Relaxed structures from a DFT study of Pd on Al's site in AlN (P63mc)

They can include metastable forms and reference structures, such as a clean host or a free molecule. Learned potentials proposed many of the starting structures, and made any amorphous part.

A periodic cell (Al149N150Pd, charge -1, net moment 2 μB), relaxed in DD-r2SCAN (23.6% exact exchange):
300
Lattice="15.468 0 0 -7.734 13.3956 0 0 0 14.8518" pbc="T T T"
Al -0.003 1.785 -0.001
Al 3.093 1.785 0.001
Al 6.19 1.784 -0.001
Al 9.272 1.834 -0.001
Al 12.383 1.834 -0.001
Al -1.533 4.483 0.005
Al 1.549 4.46 0.002
Al 4.637 4.46 0.002
Al 7.719 4.483 0.005
Al -3.092 7.147 -0.001
Al 0 7.135 0.004
Al 3.093 7.136 0.001
Al 6.187 7.135 0.004
Al 9.278 7.147 -0.001
Al -4.641 9.825 -0.001
Al 1.541 9.797 0.008
Al 4.645 9.797 0.007
Al -6.181 12.503 0.002
Al -3.1 12.503 0.002
Al -0.012 12.496 0
Al 6.198 12.496 0
N 0 1.785 1.893
N 3.093 1.785 1.893
N 6.187 1.785 1.893
N 9.275 1.799 1.898
N 12.38 1.799 1.898
N -1.54 4.471 1.898
N 1.548 4.462 1.894
N 4.638 4.462 1.894
N 7.727 4.471 1.898
N 10.827 4.469 1.891
N -3.092 7.145 1.893
N 0.001 7.138 1.897
N 3.093 7.139 1.895
N 6.186 7.138 1.897
N 9.279 7.145 1.893
N -4.641 9.824 1.892
N -1.547 9.822 1.892
N 1.544 9.81 1.903
N 4.643 9.81 1.903
N 7.733 9.822 1.892
N -6.184 12.503 1.895
N -3.097 12.503 1.895
N -0.004 12.501 1.896
N 6.19 12.501 1.896
N 3.093 12.501 2.108
Al 1.545 0.892 2.475
Al 4.641 0.892 2.475
Al 7.74 0.89 2.474
Al 10.827 0.905 2.487
Al 13.914 0.89 2.474
Al 0 3.57 2.476
Al 3.093 3.57 2.477
Al 6.187 3.57 2.476
Al 9.279 3.578 2.475
Al 12.376 3.578 2.475
Al 1.547 6.248 2.477
Al 4.639 6.248 2.477
Al -1.547 6.253 2.479
Al 7.733 6.253 2.479
Al 10.827 6.253 2.472
Al -3.093 8.932 2.473
Al -0.001 8.926 2.477
Al 3.093 8.93 2.48
Al 6.187 8.926 2.477
Al 9.28 8.932 2.473
Al -4.641 11.609 2.477
Al -1.546 11.61 2.474
Al 1.542 11.599 2.49
Al 4.644 11.599 2.49
Al 7.733 11.61 2.474
N 1.548 0.893 4.367
N 4.639 0.893 4.367
N 7.733 0.893 4.37
N 10.827 0.917 4.389
N 13.922 0.893 4.37
N 0.001 3.572 4.368
N 3.093 3.571 4.368
N 6.186 3.572 4.368
N 9.278 3.58 4.369
N 12.376 3.58 4.369
N 1.546 6.248 4.369
N 4.64 6.248 4.369
N -1.548 6.253 4.37
N 7.735 6.253 4.37
N 10.827 6.254 4.365
N -3.095 8.93 4.366
N -0.005 8.925 4.37
N 3.093 8.926 4.374
N 6.191 8.925 4.37
N 9.282 8.93 4.366
N -4.641 11.609 4.368
N -1.552 11.608 4.368
N 1.526 11.596 4.391
N 4.66 11.596 4.391
N 7.739 11.608 4.367
Al -0.001 1.785 4.949
Al 6.187 1.785 4.949
Al 10.827 4.468 4.948
Al -1.548 9.823 4.949
Al 7.735 9.823 4.949
Al -6.187 12.502 4.95
Al -3.095 12.502 4.95
Al 3.093 12.502 4.915
Al 3.093 1.785 4.951
Al 9.279 1.792 4.953
Al 12.376 1.792 4.953
Al -1.546 4.467 4.95
Al 1.547 4.463 4.952
Al 4.64 4.463 4.952
Al 7.733 4.467 4.95
Al -3.095 7.145 4.951
Al -0.001 7.142 4.951
Al 3.093 7.142 4.951
Al 6.187 7.142 4.951
Al 9.281 7.145 4.951
Al -4.641 9.823 4.95
Al 1.543 9.819 4.956
Al 4.644 9.819 4.956
Al -0.004 12.501 4.954
Al 6.191 12.501 4.954
N 0.003 1.787 6.839
N 3.093 1.786 6.842
N 6.183 1.787 6.839
N 9.276 1.791 6.844
N 12.378 1.791 6.844
N -1.545 4.467 6.84
N 1.547 4.464 6.842
N 4.639 4.464 6.842
N 7.731 4.467 6.84
N 10.827 4.469 6.838
N -3.094 7.145 6.842
N 0 7.142 6.842
N 3.093 7.139 6.84
N 6.187 7.142 6.842
N 9.281 7.145 6.842
N -4.641 9.823 6.842
N -1.549 9.822 6.84
N 1.545 9.818 6.846
N 4.641 9.818 6.846
N 7.736 9.822 6.84
N -6.186 12.503 6.841
N -3.095 12.503 6.841
N -0.005 12.503 6.845
N 3.093 12.503 6.825
N 6.192 12.503 6.845
Al 1.546 0.893 7.426
Al 4.64 0.893 7.426
Al 7.731 0.894 7.421
Al 10.827 0.89 7.414
Al 13.924 0.894 7.421
Al 0 3.571 7.425
Al 3.093 3.571 7.427
Al 6.187 3.571 7.425
Al 9.281 3.576 7.423
Al 12.374 3.576 7.423
Al 1.547 6.25 7.426
Al 4.64 6.25 7.426
Al -1.547 6.252 7.426
Al 7.734 6.252 7.426
Al 10.827 6.252 7.428
Al -3.094 8.931 7.428
Al -0.002 8.929 7.425
Al 3.093 8.926 7.422
Al 6.189 8.929 7.425
Al 9.28 8.931 7.428
Al -4.641 11.609 7.426
Al -1.548 11.608 7.425
Al 1.551 11.612 7.416
Al 4.636 11.612 7.416
Al 7.735 11.608 7.425
N 1.547 0.893 9.316
N 4.639 0.893 9.316
N 7.728 0.895 9.305
N 10.827 0.894 9.308
N 13.926 0.895 9.305
N 0 3.572 9.315
N 3.093 3.571 9.317
N 6.186 3.572 9.315
N 9.281 3.58 9.309
N 12.374 3.58 9.309
N 1.546 6.249 9.315
N 4.641 6.249 9.315
N -1.547 6.253 9.315
N 7.734 6.253 9.315
N 10.827 6.253 9.318
N -3.094 8.931 9.318
N -0.004 8.928 9.311
N 3.093 8.923 9.305
N 6.191 8.928 9.311
N 9.281 8.931 9.318
N -4.641 11.609 9.316
N -1.55 11.607 9.313
N 1.549 11.611 9.31
N 4.638 11.611 9.31
N 7.737 11.607 9.313
Al -0.001 1.785 9.902
Al 3.093 1.784 9.903
Al 6.188 1.785 9.902
Al 9.276 1.79 9.887
Al 12.379 1.79 9.887
Al -1.547 4.466 9.901
Al 1.546 4.464 9.902
Al 4.641 4.464 9.902
Al 7.734 4.466 9.901
Al 10.827 4.465 9.904
Al -3.093 7.145 9.904
Al 0 7.145 9.902
Al 3.093 7.143 9.901
Al 6.186 7.145 9.902
Al 9.28 7.145 9.904
Al -4.641 9.824 9.904
Al -1.545 9.824 9.905
Al 1.548 9.82 9.889
Al 4.638 9.82 9.889
Al 7.732 9.824 9.905
Al -6.188 12.502 9.902
Al -3.093 12.502 9.902
Al -0.001 12.505 9.892
Al 3.093 12.507 9.909
Al 6.188 12.505 9.892
N 0.003 1.787 11.792
N 3.093 1.785 11.792
N 6.184 1.787 11.792
N 9.262 1.8 11.761
N 12.393 1.8 11.761
N -1.542 4.47 11.788
N 1.548 4.463 11.792
N 4.639 4.463 11.792
N 7.729 4.47 11.788
N 10.827 4.466 11.794
N -3.093 7.146 11.794
N 0.001 7.141 11.789
N 3.093 7.137 11.79
N 6.185 7.141 11.789
N 9.28 7.146 11.794
N -4.641 9.824 11.794
N -1.544 9.823 11.795
N 1.549 9.807 11.766
N 4.638 9.807 11.766
N 7.731 9.824 11.795
N -6.186 12.503 11.79
N -3.096 12.503 11.79
N -0.009 12.509 11.772
N 3.093 12.512 11.809
N 6.196 12.509 11.772
Al 1.546 0.892 12.378
Al 4.641 0.892 12.378
Al 7.739 0.893 12.372
Al 10.828 0.938 12.369
Al 13.916 0.893 12.372
Al -0.001 3.572 12.377
Al 3.093 3.57 12.377
Al 6.188 3.572 12.377
Al 9.276 3.574 12.383
Al 12.379 3.574 12.383
Al 1.546 6.249 12.377
Al 4.64 6.249 12.377
Al -1.545 6.252 12.379
Al 7.731 6.252 12.379
Al 10.827 6.252 12.381
Al -3.091 8.932 12.38
Al 0.006 8.929 12.383
Al 3.093 8.929 12.373
Al 6.18 8.929 12.383
Al 9.278 8.932 12.381
Al -4.641 11.611 12.378
Al -1.544 11.613 12.38
Al 1.532 11.595 12.368
Al 4.655 11.595 12.368
Al 7.731 11.613 12.381
N 10.828 1.209 14.178
N 1.367 11.477 14.203
N 4.819 11.478 14.203
N 1.549 0.895 14.269
N 4.638 0.894 14.269
N 7.734 0.897 14.266
N 13.921 0.898 14.265
N 0.005 3.573 14.27
N 3.093 3.569 14.268
N 6.181 3.573 14.27
N 9.249 3.626 14.27
N 12.406 3.626 14.27
N 1.547 6.242 14.27
N 4.64 6.242 14.27
N -1.543 6.258 14.268
N 7.73 6.258 14.268
N 10.827 6.261 14.27
N -3.095 8.932 14.27
N -0.013 8.896 14.271
N 3.093 8.909 14.264
N 6.199 8.896 14.271
N 9.282 8.932 14.27
N -4.641 11.61 14.269
N -1.575 11.611 14.269
N 7.761 11.611 14.269
Al 10.827 4.468 14.845
Al -1.54 9.823 14.848
Al 7.727 9.823 14.848
Pd 3.093 12.542 14.821

A periodic cell (Al149N150Pd, charge +1, net moment 2 μB), relaxed in r2SCAN:
300
Lattice="15.5355 0 0 -7.7677 13.4541 0 0 0 14.9367" pbc="T T T"
Al 0.012 1.802 0.001
Al 3.106 1.797 0.001
Al 6.199 1.802 0.001
Al 9.271 1.841 0.02
Al 12.475 1.841 0.02
Al -1.545 4.497 0.003
Al 1.555 4.483 0.001
Al 4.656 4.483 0.001
Al 7.756 4.497 0.003
Al 10.873 4.494 0.001
Al -3.11 7.176 0
Al -0.007 7.161 0.003
Al 3.106 7.16 0.001
Al 6.218 7.161 0.003
Al 9.321 7.176 0
Al 1.536 9.801 0.02
Al 4.675 9.801 0.02
Al -4.662 9.865 0
Al -1.562 9.862 0.001
Al 7.774 9.862 0.001
Al -6.2 12.56 0.003
Al -3.124 12.56 0.003
Al -0.066 12.576 0.02
Al 6.277 12.576 0.02
N 0 1.795 1.901
N 3.106 1.795 1.9
N 6.211 1.795 1.901
N 9.31 1.802 1.906
N 12.437 1.802 1.906
N -1.552 4.487 1.902
N 1.553 4.484 1.9
N 4.658 4.484 1.9
N 7.763 4.487 1.902
N 10.873 4.484 1.901
N -3.108 7.175 1.9
N -0.002 7.172 1.902
N 3.106 7.174 1.901
N 6.213 7.172 1.902
N 9.319 7.175 1.9
N -4.662 9.867 1.9
N -1.555 9.867 1.901
N 1.55 9.854 1.906
N 4.661 9.854 1.906
N 7.766 9.867 1.901
N -6.212 12.559 1.902
N -3.112 12.559 1.902
N -0.013 12.562 1.906
N 3.106 12.557 1.908
N 6.225 12.562 1.906
Al 1.555 0.899 2.493
Al 4.656 0.899 2.493
Al 7.757 0.902 2.503
Al 10.873 0.943 2.484
Al 13.99 0.902 2.503
Al 0.002 3.59 2.493
Al 3.106 3.588 2.492
Al 6.21 3.59 2.493
Al 9.316 3.602 2.498
Al 12.431 3.602 2.498
Al -1.556 6.28 2.494
Al 1.552 6.275 2.493
Al 4.66 6.275 2.493
Al 7.768 6.28 2.494
Al 10.873 6.282 2.491
Al -3.111 8.968 2.491
Al -0.011 8.96 2.498
Al 3.106 8.959 2.503
Al 6.223 8.96 2.498
Al 9.322 8.968 2.491
Al 1.512 11.637 2.484
Al 4.699 11.637 2.484
Al -4.662 11.659 2.494
Al -1.569 11.657 2.498
Al 7.78 11.657 2.498
N 1.552 0.897 4.391
N 4.659 0.897 4.391
N 7.766 0.897 4.397
N 10.873 0.89 4.377
N 13.981 0.897 4.397
N -0.001 3.588 4.391
N 3.106 3.588 4.391
N 6.213 3.588 4.391
N 9.321 3.587 4.394
N 12.426 3.587 4.394
N -1.555 6.279 4.392
N 1.552 6.279 4.391
N 4.659 6.279 4.391
N 7.767 6.279 4.392
N 10.873 6.279 4.39
N -3.108 8.97 4.39
N -0.001 8.971 4.394
N 3.106 8.969 4.397
N 6.212 8.971 4.394
N 9.32 8.97 4.39
N -4.662 11.66 4.392
N -1.554 11.66 4.394
N 1.559 11.664 4.377
N 4.653 11.664 4.377
N 7.765 11.66 4.394
Al 0.003 1.796 4.983
Al 3.106 1.795 4.981
Al 6.209 1.796 4.983
Al 9.318 1.795 4.983
Al 12.429 1.795 4.983
Al -1.553 4.486 4.983
Al 1.553 4.484 4.981
Al 4.658 4.484 4.981
Al 7.764 4.486 4.983
Al 10.873 4.488 4.983
Al -3.109 7.176 4.981
Al -0.001 7.174 4.983
Al 3.106 7.171 4.983
Al 6.213 7.174 4.983
Al 9.321 7.176 4.981
Al -4.662 9.866 4.981
Al -1.558 9.865 4.983
Al 1.552 9.864 4.983
Al 4.659 9.864 4.983
Al 7.769 9.865 4.983
Al -6.214 12.558 4.983
Al -3.11 12.558 4.983
Al -0.004 12.559 4.983
Al 3.106 12.557 4.989
Al 6.215 12.559 4.983
N -0.002 1.794 6.881
N 3.106 1.794 6.88
N 6.213 1.794 6.881
N 9.324 1.791 6.883
N 12.423 1.791 6.883
N -1.555 4.484 6.88
N 1.552 4.485 6.88
N 4.659 4.485 6.88
N 7.766 4.484 6.88
N 10.873 4.486 6.88
N -3.109 7.176 6.88
N -0.001 7.176 6.88
N 3.106 7.176 6.881
N 6.212 7.176 6.88
N 9.32 7.176 6.88
N -4.662 9.866 6.88
N -1.556 9.866 6.88
N 1.552 9.872 6.883
N 4.659 9.872 6.883
N 7.767 9.866 6.88
N -6.216 12.558 6.88
N -3.108 12.558 6.88
N 0.003 12.555 6.883
N 3.106 12.557 6.886
N 6.208 12.555 6.883
Al 1.553 0.898 7.469
Al 4.658 0.898 7.469
Al 7.764 0.898 7.467
Al 10.873 0.896 7.481
Al 13.983 0.898 7.467
Al 0 3.589 7.469
Al 3.106 3.588 7.469
Al 6.212 3.589 7.469
Al 9.32 3.591 7.468
Al 12.427 3.591 7.468
Al -1.556 6.279 7.468
Al 1.552 6.277 7.469
Al 4.659 6.278 7.469
Al 7.767 6.279 7.468
Al 10.873 6.28 7.47
Al -3.11 8.969 7.47
Al -0.004 8.968 7.468
Al 3.106 8.967 7.467
Al 6.216 8.968 7.468
Al 9.321 8.969 7.47
Al -4.662 11.66 7.468
Al -1.557 11.659 7.468
Al 1.553 11.661 7.481
Al 4.658 11.661 7.481
Al 7.769 11.659 7.468
N 1.553 0.897 9.368
N 4.659 0.897 9.368
N 7.764 0.898 9.367
N 10.873 0.892 9.392
N 13.982 0.898 9.367
N -0.001 3.588 9.368
N 3.106 3.588 9.369
N 6.212 3.588 9.368
N 9.32 3.589 9.367
N 12.427 3.589 9.367
N -1.556 6.279 9.367
N 1.552 6.278 9.368
N 4.659 6.278 9.368
N 7.767 6.279 9.367
N 10.873 6.279 9.369
N -3.109 8.969 9.369
N -0.003 8.969 9.367
N 3.106 8.967 9.367
N 6.214 8.969 9.367
N 9.32 8.969 9.369
N -4.662 11.659 9.367
N -1.556 11.659 9.367
N 1.557 11.663 9.392
N 4.654 11.663 9.392
N 7.768 11.659 9.367
Al 0.003 1.797 9.956
Al 3.106 1.795 9.957
Al 6.208 1.797 9.956
Al 9.311 1.801 9.952
Al 12.436 1.801 9.952
Al -1.553 4.487 9.955
Al 1.553 4.484 9.957
Al 4.658 4.484 9.957
Al 7.764 4.487 9.955
Al 10.873 4.487 9.957
Al -3.109 7.176 9.957
Al -0.002 7.173 9.955
Al 3.106 7.171 9.956
Al 6.214 7.173 9.955
Al 9.32 7.176 9.957
Al -4.662 9.866 9.957
Al -1.557 9.865 9.957
Al 1.55 9.855 9.952
Al 4.661 9.855 9.952
Al 7.769 9.865 9.957
Al -6.213 12.558 9.955
Al -3.111 12.558 9.955
Al -0.012 12.562 9.952
Al 3.106 12.557 9.976
Al 6.224 12.562 9.952
N 0.002 1.796 11.858
N 3.106 1.795 11.857
N 6.21 1.796 11.858
N 9.309 1.802 11.852
N 12.438 1.802 11.852
N -1.551 4.487 11.855
N 1.553 4.484 11.857
N 4.658 4.484 11.857
N 7.763 4.487 11.855
N 10.873 4.485 11.859
N -3.108 7.176 11.857
N -0.001 7.172 11.855
N 3.106 7.172 11.858
N 6.213 7.172 11.855
N 9.32 7.176 11.857
N -4.662 9.867 11.857
N -1.555 9.867 11.859
N 1.551 9.853 11.852
N 4.661 9.853 11.852
N 7.766 9.867 11.859
N -6.212 12.559 11.855
N -3.112 12.559 11.855
N -0.014 12.563 11.852
N 6.226 12.563 11.852
N 3.106 12.557 11.953
Al 1.556 0.898 12.445
Al 4.656 0.898 12.445
Al 7.758 0.902 12.444
Al 10.873 0.946 12.415
Al 13.989 0.902 12.444
Al 0.001 3.59 12.445
Al 3.106 3.588 12.445
Al 6.21 3.59 12.445
Al 9.314 3.6 12.444
Al 12.433 3.6 12.444
Al -1.556 6.279 12.444
Al 1.551 6.275 12.445
Al 4.66 6.275 12.445
Al 7.767 6.279 12.444
Al 10.873 6.281 12.447
Al -3.111 8.968 12.447
Al -0.009 8.959 12.444
Al 3.106 8.96 12.444
Al 6.221 8.959 12.444
Al 9.322 8.968 12.447
Al 1.51 11.636 12.415
Al 4.701 11.636 12.415
Al -4.662 11.66 12.444
Al -1.568 11.659 12.444
Al 7.78 11.659 12.444
N 1.555 0.898 14.347
N 4.656 0.898 14.347
N 7.76 0.901 14.348
N 13.987 0.901 14.349
N 10.873 1.098 14.317
N 0 3.59 14.347
N 3.106 3.588 14.347
N 6.211 3.59 14.347
N 9.309 3.612 14.345
N 12.438 3.612 14.345
N -1.557 6.28 14.345
N 1.551 6.276 14.347
N 4.66 6.276 14.347
N 7.768 6.28 14.345
N 10.873 6.282 14.347
N -0.017 8.948 14.345
N 6.228 8.948 14.345
N -3.111 8.968 14.347
N 3.106 8.963 14.348
N 9.322 8.968 14.347
N 1.378 11.56 14.317
N 4.833 11.56 14.317
N -4.662 11.658 14.345
N -1.581 11.658 14.345
N 7.793 11.658 14.345
Pd 3.106 12.557 14.82

A periodic cell (Al149N150Pd, net moment 3 μB), relaxed in r2SCAN:
300
Lattice="15.5355 0 0 -7.7677 13.4541 0 0 0 14.9367" pbc="T T T"
Al 0.004 1.797 0
Al 3.106 1.796 0.001
Al 6.209 1.797 0
Al 9.297 1.822 0.009
Al 12.451 1.822 0.009
Al -1.547 4.493 0.002
Al 1.555 4.484 0.001
Al 4.658 4.484 0.001
Al 7.76 4.493 0.002
Al -3.108 7.176 0
Al -0.004 7.166 0.002
Al 3.106 7.17 0
Al 6.217 7.166 0.002
Al 9.321 7.176 0
Al 1.54 9.832 0.009
Al 4.673 9.832 0.009
Al -4.661 9.866 0
Al -6.205 12.559 0.002
Al -3.118 12.559 0.002
Al -0.037 12.564 0.009
Pd 3.106 12.557 -0.001
Al 6.25 12.564 0.009
N -0.001 1.794 1.902
N 3.106 1.795 1.901
N 6.214 1.794 1.902
N 9.318 1.798 1.907
N 12.43 1.798 1.907
N -1.552 4.486 1.903
N 1.554 4.484 1.901
N 4.659 4.484 1.901
N 7.764 4.486 1.903
N 10.874 4.485 1.901
N -3.107 7.175 1.901
N -0.001 7.173 1.903
N 3.106 7.176 1.902
N 6.214 7.173 1.903
N 9.32 7.175 1.901
N -4.661 9.867 1.901
N -1.555 9.866 1.901
N 1.55 9.863 1.907
N 4.663 9.863 1.907
N 7.767 9.866 1.901
N -6.212 12.559 1.903
N -3.111 12.559 1.903
N -0.005 12.557 1.907
N 6.218 12.557 1.907
N 3.106 12.557 2.107
Al 1.554 0.898 2.491
Al 4.659 0.898 2.491
Al 7.767 0.897 2.497
Al 10.874 0.923 2.522
Al 13.981 0.897 2.497
Al 0 3.588 2.491
Al 3.106 3.588 2.491
Al 6.212 3.588 2.491
Al 9.319 3.594 2.494
Al 12.43 3.594 2.494
Al -1.555 6.279 2.492
Al 1.553 6.278 2.491
Al 4.66 6.278 2.491
Al 7.768 6.279 2.492
Al 10.874 6.28 2.489
Al -3.109 8.969 2.489
Al -0.005 8.965 2.494
Al 3.106 8.97 2.497
Al 6.218 8.965 2.494
Al 9.321 8.969 2.489
Al 1.53 11.647 2.522
Al 4.682 11.647 2.522
Al -4.661 11.66 2.492
Al -1.56 11.659 2.494
Al 7.773 11.659 2.494
N 1.554 0.897 4.391
N 4.659 0.897 4.391
N 7.767 0.897 4.397
N 10.874 0.914 4.418
N 13.982 0.897 4.397
N 0 3.588 4.391
N 3.106 3.588 4.391
N 6.213 3.588 4.391
N 9.319 3.591 4.393
N 12.429 3.591 4.393
N -1.555 6.279 4.391
N 1.553 6.278 4.391
N 4.66 6.278 4.391
N 7.768 6.279 4.391
N 10.874 6.28 4.39
N -3.109 8.969 4.39
N -0.003 8.967 4.393
N 3.106 8.969 4.397
N 6.216 8.967 4.393
N 9.321 8.969 4.39
N -4.661 11.66 4.391
N -1.558 11.66 4.393
N 1.538 11.652 4.418
N 4.675 11.652 4.418
N 7.771 11.66 4.393
Al 0.001 1.795 4.98
Al 3.106 1.795 4.98
Al 6.211 1.795 4.98
Al 9.316 1.8 4.991
Al 12.432 1.8 4.991
Al -1.553 4.486 4.981
Al 1.553 4.485 4.98
Al 4.659 4.485 4.98
Al 7.765 4.486 4.981
Al 10.874 4.487 4.98
Al -3.108 7.176 4.98
Al -0.001 7.173 4.981
Al 3.106 7.173 4.98
Al 6.214 7.173 4.981
Al 9.321 7.176 4.98
Al -4.661 9.866 4.98
Al -1.556 9.865 4.98
Al 1.549 9.86 4.991
Al 4.663 9.86 4.991
Al 7.769 9.865 4.98
Al -6.213 12.558 4.981
Al -3.11 12.558 4.981
Al -0.008 12.558 4.991
Al 3.106 12.557 4.97
Al 6.221 12.558 4.991
N 0.002 1.796 6.879
N 3.106 1.795 6.88
N 6.21 1.796 6.879
N 9.317 1.797 6.887
N 12.431 1.797 6.887
N -1.553 4.486 6.879
N 1.553 4.485 6.88
N 4.659 4.485 6.88
N 7.766 4.486 6.88
N 10.874 4.487 6.879
N -3.108 7.176 6.88
N -0.001 7.174 6.879
N 3.106 7.172 6.879
N 6.214 7.174 6.879
N 9.321 7.176 6.88
N -4.661 9.866 6.88
N -1.556 9.866 6.879
N 1.552 9.862 6.887
N 4.661 9.862 6.887
N 7.769 9.866 6.879
N -6.213 12.558 6.879
N -3.109 12.558 6.879
N -0.005 12.558 6.887
N 3.106 12.557 6.878
N 6.218 12.558 6.887
Al 1.554 0.897 7.469
Al 4.659 0.897 7.469
Al 7.763 0.9 7.468
Al 10.874 0.897 7.466
Al 13.986 0.9 7.468
Al 0 3.589 7.469
Al 3.106 3.588 7.469
Al 6.213 3.589 7.469
Al 9.32 3.592 7.469
Al 12.428 3.592 7.469
Al -1.555 6.279 7.469
Al 1.553 6.278 7.469
Al 4.66 6.278 7.469
Al 7.767 6.279 7.469
Al 10.874 6.28 7.47
Al -3.109 8.969 7.47
Al -0.004 8.967 7.469
Al 3.106 8.964 7.468
Al 6.217 8.967 7.469
Al 9.321 8.969 7.47
Al -4.661 11.66 7.469
Al -1.558 11.659 7.469
Al 1.553 11.66 7.466
Al 4.66 11.66 7.466
Al 7.771 11.659 7.469
N 1.554 0.897 9.369
N 4.659 0.897 9.369
N 7.762 0.9 9.363
N 10.874 0.898 9.368
N 13.986 0.9 9.363
N 0 3.589 9.369
N 3.106 3.588 9.369
N 6.213 3.589 9.369
N 9.32 3.593 9.366
N 12.428 3.593 9.366
N -1.555 6.279 9.368
N 1.553 6.278 9.369
N 4.66 6.278 9.369
N 7.768 6.279 9.368
N 10.874 6.28 9.37
N -3.109 8.969 9.37
N -0.005 8.967 9.366
N 3.106 8.964 9.363
N 6.218 8.967 9.366
N 9.321 8.969 9.37
N -4.661 11.66 9.368
N -1.559 11.658 9.366
N 1.552 11.66 9.368
N 4.661 11.66 9.368
N 7.772 11.658 9.366
Al 9.315 1.798 9.946
Al 12.433 1.798 9.946
Al 1.552 9.86 9.946
Al 4.661 9.86 9.946
Al -0.007 12.56 9.946
Al 6.22 12.56 9.946
Al 0.001 1.795 9.958
Al 3.106 1.794 9.958
Al 6.211 1.795 9.958
Al -1.553 4.486 9.958
Al 1.553 4.485 9.958
Al 4.66 4.485 9.958
Al 7.766 4.486 9.958
Al 10.874 4.486 9.959
Al -3.108 7.176 9.959
Al -0.001 7.174 9.958
Al 3.106 7.173 9.958
Al 6.214 7.174 9.958
Al 9.321 7.176 9.959
Al -4.661 9.866 9.959
Al -1.555 9.866 9.959
Al 7.768 9.866 9.959
Al -6.213 12.557 9.958
Al -3.109 12.557 9.958
Al 3.106 12.557 9.952
N 9.309 1.801 11.839
N 12.439 1.801 11.839
N 1.553 9.853 11.839
N 4.66 9.853 11.839
N -0.012 12.564 11.839
N 6.225 12.564 11.839
N 0.002 1.796 11.858
N 3.106 1.795 11.858
N 6.21 1.796 11.858
N -1.552 4.486 11.856
N 1.554 4.484 11.858
N 4.659 4.484 11.858
N 7.765 4.486 11.856
N 10.874 4.484 11.859
N -3.108 7.176 11.859
N -0.001 7.173 11.856
N 3.106 7.172 11.858
N 6.214 7.173 11.856
N 9.321 7.176 11.859
N -4.661 9.866 11.859
N -1.554 9.867 11.859
N 7.767 9.867 11.859
N -6.212 12.559 11.856
N -3.11 12.559 11.856
N 3.106 12.557 11.865
Al 1.554 0.897 12.447
Al 4.659 0.897 12.447
Al 7.766 0.898 12.441
Al 10.874 0.918 12.411
Al 13.983 0.898 12.441
Al 0 3.589 12.447
Al 3.106 3.588 12.447
Al 6.213 3.589 12.447
Al 9.317 3.59 12.446
Al 12.431 3.59 12.446
Al -1.554 6.279 12.447
Al 1.552 6.278 12.447
Al 4.66 6.278 12.447
Al 7.767 6.279 12.447
Al 10.874 6.279 12.448
Al -3.108 8.969 12.448
Al -0.001 8.966 12.446
Al 3.106 8.968 12.441
Al 6.213 8.966 12.446
Al 9.321 8.969 12.448
Al 1.535 11.65 12.411
Al 4.678 11.65 12.411
Al -4.661 11.66 12.447
Al -1.557 11.662 12.446
Al 7.77 11.662 12.446
N 1.555 0.898 14.349
N 4.657 0.898 14.349
N 7.763 0.899 14.346
N 13.985 0.899 14.346
N 10.874 1.087 14.281
N 0.002 3.589 14.349
N 3.106 3.588 14.348
N 6.211 3.589 14.349
N 9.308 3.609 14.347
N 12.44 3.609 14.347
N -1.555 6.279 14.347
N 1.553 6.276 14.349
N 4.66 6.276 14.349
N 7.768 6.279 14.347
N 10.874 6.281 14.348
N -0.013 8.948 14.347
N 6.226 8.948 14.347
N -3.11 8.968 14.348
N 3.106 8.965 14.346
N 9.323 8.968 14.348
N 1.388 11.565 14.281
N 4.825 11.565 14.281
N -4.661 11.659 14.347
N -1.579 11.66 14.347
N 7.792 11.66 14.347
Al 10.874 4.487 14.935
Al -1.557 9.865 14.935
Al 7.769 9.865 14.935
